Relaxed crystal structures

CaZrMn4Si4 (P4/mmm), relaxed in r2SCAN:
{"group": "P4/mmm", "cell": {"a": 3.817, "c": 10.493}, "sites": [["Ca", "1a", 0, 0, 0], ["Zr", "1d", 0.5, 0.5, 0.5], ["Mn", "4i", 0, 0.5, 0.2565], ["Si", "2g", 0, 0, 0.3884], ["Si", "2h", 0.5, 0.5, 0.1212]]}

Mn3FeSi4 (R3), relaxed in r2SCAN:
{"group": "R3", "cell": {"a": 6.421, "c": 7.794}, "sites": [["Mn", "9b", 0.0199, 0.7624, 0], ["Fe", "3a", 0, 0, 0.5158], ["Si", "3a", 0, 0, 0.2274], ["Si", "9b", 0.106, 0.3984, 0.4295]]}

Mn3Fe2Si3 (P63/mcm), relaxed in r2SCAN:
{"group": "P6_3/mcm", "cell": {"a": 6.919, "c": 4.702}, "sites": [["Mn", "6g", 0.2384, 0, 0.25], ["Fe", "4d", "1/3", "2/3", 0], ["Si", "6g", 0.5978, 0, 0.25]]}

Hf2MnSi2 (C2/m), relaxed in r2SCAN:
{"group": "C2/m", "cell": {"a": 10.23, "b": 3.796, "c": 9.472, "beta": 118.7}, "sites": [["Hf", "4i", 0.0087, 0, 0.1786], ["Hf", "4i", 0.1935, 0, 0.6066], ["Mn", "4i", 0.2798, 0, 0.1278], ["Si", "4i", 0.3681, 0, 0.9332], ["Si", "4i", 0.4828, 0, 0.617]]}

Hf2MnSi2 (P4/mbm), relaxed in r2SCAN:
{"group": "P4/mbm", "cell": {"a": 6.491, "c": 3.879}, "sites": [["Hf", "4h", 0.1741, 0.6741, 0.5], ["Mn", "2a", 0, 0, 0], ["Si", "4g", 0.3706, 0.8706, 0]]}

YMn2Si2 (I4/mmm), relaxed in r2SCAN:
{"group": "I4/mmm", "cell": {"a": 3.882, "c": 10.486}, "sites": [["Y", "2a", 0, 0, 0], ["Mn", "4d", 0, 0.5, 0.25], ["Si", "4e", 0, 0, 0.3821]]}

LaMnSi2 (Cmcm), relaxed in r2SCAN:
{"group": "Cmcm", "cell": {"a": 4.268, "b": 17.694, "c": 4.159}, "sites": [["La", "4c", 0, 0.0995, 0.25], ["Mn", "4c", 0, 0.7508, 0.25], ["Si", "4c", 0, 0.3272, 0.25], ["Si", "4c", 0, 0.4668, 0.25]]}

SrMnSi2 (Cmcm), relaxed in r2SCAN:
{"group": "Cmcm", "cell": {"a": 4.383, "b": 17.58, "c": 4.235}, "sites": [["Sr", "4c", 0, 0.1002, 0.25], ["Mn", "4c", 0, 0.7499, 0.25], ["Si", "4c", 0, 0.3281, 0.25], ["Si", "4c", 0, 0.4666, 0.25]]}
